Relaxed surfaces of MgTiPt2 (Fm-3m)

Miller indices refer to the conventional cell with roughly a = 6.2 Å. A slab's termination, or an adsorbate's site, needn't be the most stable one. Unless it was free, the lattice is the bulk crystal's, which may come from another functional.

A (110) slab with O added as an adsorbate (Mg8OPt16Ti8), relaxed in RPBE with the first 16 atoms held:
33
Lattice="4.5218 6.3948 0 -4.5218 6.3948 0 0 0 21.4827" pbc="T T F"
Mg 0 0 5.862
Mg 0 6.395 5.862
Ti 0 3.197 6.259
Pt -2.261 4.724 6.264
Pt 2.261 4.724 6.264
Pt -2.261 8.066 6.264
Pt 2.261 8.066 6.264
Ti 0 9.592 6.259
Ti -2.261 6.395 8.291
Ti 2.261 6.395 8.291
Pt 0 1.557 8.351
Mg -2.261 3.197 8.423
Mg 2.261 3.197 8.423
Pt 0 4.838 8.351
Pt 0 7.952 8.351
Pt 0 11.233 8.351
Mg 4.483 6.399 10.546
Pt -2.258 4.755 10.638
Pt 2.224 4.785 10.613
Mg -0.026 6.39 10.57
Pt 2.212 7.993 10.582
Ti -0.043 3.172 10.662
Pt -2.308 8.067 10.654
Ti -0.03 9.598 10.663
Pt -0.077 1.511 12.707
Pt -0.29 4.829 12.715
Ti -2.34 6.435 12.713
Pt -0.063 7.974 12.677
Pt 0.033 11.293 12.675
Ti 2.156 6.276 12.916
Mg 2.154 9.525 13.101
Mg 2.211 3.223 13.204
O 1.509 4.984 14.002

A (110) slab with O added as an adsorbate (Mg8OPt16Ti8), relaxed in RPBE with the first 16 atoms held:
33
Lattice="4.5218 6.3948 0 -4.5218 6.3948 0 0 0 21.4827" pbc="T T F"
Mg 0 0 5.862
Mg 0 6.395 5.862
Ti 0 3.197 6.259
Pt -2.261 4.724 6.264
Pt 2.261 4.724 6.264
Pt -2.261 8.066 6.264
Pt 2.261 8.066 6.264
Ti 0 9.592 6.259
Ti -2.261 6.395 8.291
Ti 2.261 6.395 8.291
Pt 0 1.557 8.351
Mg -2.261 3.197 8.423
Mg 2.261 3.197 8.423
Pt 0 4.838 8.351
Pt 0 7.952 8.351
Pt 0 11.233 8.351
Pt 2.261 4.788 10.57
Mg -4.488 6.394 10.568
Mg -0.034 6.394 10.568
Pt -2.261 8.02 10.566
Pt 2.261 8.047 10.638
Ti 0.006 3.179 10.673
Pt -2.261 4.753 10.661
Ti -0.006 9.573 10.673
Pt 0.005 1.538 12.711
Pt 0.185 4.842 12.682
Ti 2.261 6.432 12.699
Pt -0.005 7.933 12.711
Pt -0.185 11.237 12.682
Ti -2.261 6.281 12.982
Mg -2.261 9.523 13.118
Mg -2.261 3.227 13.257
O -2.261 5.034 14.201

A (110) slab with O added as an adsorbate (Mg8OPt16Ti8), relaxed in RPBE with the first 16 atoms held:
33
Lattice="4.5218 6.3948 0 -4.5218 6.3948 0 0 0 21.4827" pbc="T T F"
Mg 0 0 5.862
Mg 0 6.395 5.862
Ti 0 3.197 6.259
Pt -2.261 4.724 6.264
Pt 2.261 4.724 6.264
Pt -2.261 8.066 6.264
Pt 2.261 8.066 6.264
Ti 0 9.592 6.259
Ti -2.261 6.395 8.291
Ti 2.261 6.395 8.291
Pt 0 1.557 8.351
Mg -2.261 3.197 8.423
Mg 2.261 3.197 8.423
Pt 0 4.838 8.351
Pt 0 7.952 8.351
Pt 0 11.233 8.351
Pt -2.261 4.729 10.588
Pt 2.261 4.802 10.592
Mg -4.458 6.395 10.595
Mg -0.064 6.395 10.595
Pt 2.261 7.988 10.592
Pt -2.261 8.06 10.588
Ti 0 3.197 10.67
Ti 0 9.592 10.67
Pt -0.027 1.601 12.693
Pt 0.027 4.794 12.693
Ti 2.261 6.395 12.669
Pt 0.027 7.996 12.693
Pt -0.027 11.189 12.693
Mg -2.261 3.206 13.133
Mg -2.261 9.583 13.133
Ti -2.261 6.395 13.195
O -2.261 6.395 14.838
